Relaxed crystal structures

Ni5SnAs (P4/mmm), relaxed in r2SCAN:
{"group": "P4/mmm", "cell": {"a": 3.742, "c": 6.395}, "sites": [["Ni", "1a", 0, 0, 0], ["Ni", "4i", 0, 0.5, 0.2845], ["Sn", "1c", 0.5, 0.5, 0], ["As", "1b", 0, 0, 0.5]]}

TmPd5As (P4/mmm), relaxed in r2SCAN:
{"group": "P4/mmm", "cell": {"a": 4.052, "c": 7.067}, "sites": [["Tm", "1a", 0, 0, 0], ["Pd", "1c", 0.5, 0.5, 0], ["Pd", "4i", 0, 0.5, 0.2893], ["As", "1d", 0.5, 0.5, 0.5]]}

Ni5GaP (P4/mmm), relaxed in r2SCAN:
{"group": "P4/mmm", "cell": {"a": 3.576, "c": 6.159}, "sites": [["Ni", "1a", 0, 0, 0], ["Ni", "4i", 0, 0.5, 0.2882], ["Ga", "1c", 0.5, 0.5, 0], ["P", "1b", 0, 0, 0.5]]}

Pd5TlAs (P4/mmm), relaxed in PBEsol:
{"group": "P4/mmm", "cell": {"a": 4, "c": 7.045}, "sites": [["Pd", "1a", 0, 0, 0], ["Pd", "4i", 0, 0.5, 0.2924], ["Tl", "1c", 0.5, 0.5, 0], ["As", "1b", 0, 0, 0.5]]}

Pd5PbAs (P4/mmm), relaxed in PBEsol:
{"group": "P4/mmm", "cell": {"a": 4.01, "c": 7.12}, "sites": [["Pd", "1a", 0, 0, 0], ["Pd", "4i", 0, 0.5, 0.2943], ["Pb", "1c", 0.5, 0.5, 0], ["As", "1b", 0, 0, 0.5]]}

Ni5InAs (P4/mmm), relaxed in r2SCAN:
{"group": "P4/mmm", "cell": {"a": 3.72, "c": 6.471}, "sites": [["Ni", "1a", 0, 0, 0], ["Ni", "4i", 0, 0.5, 0.2867], ["In", "1c", 0.5, 0.5, 0], ["As", "1b", 0, 0, 0.5]]}
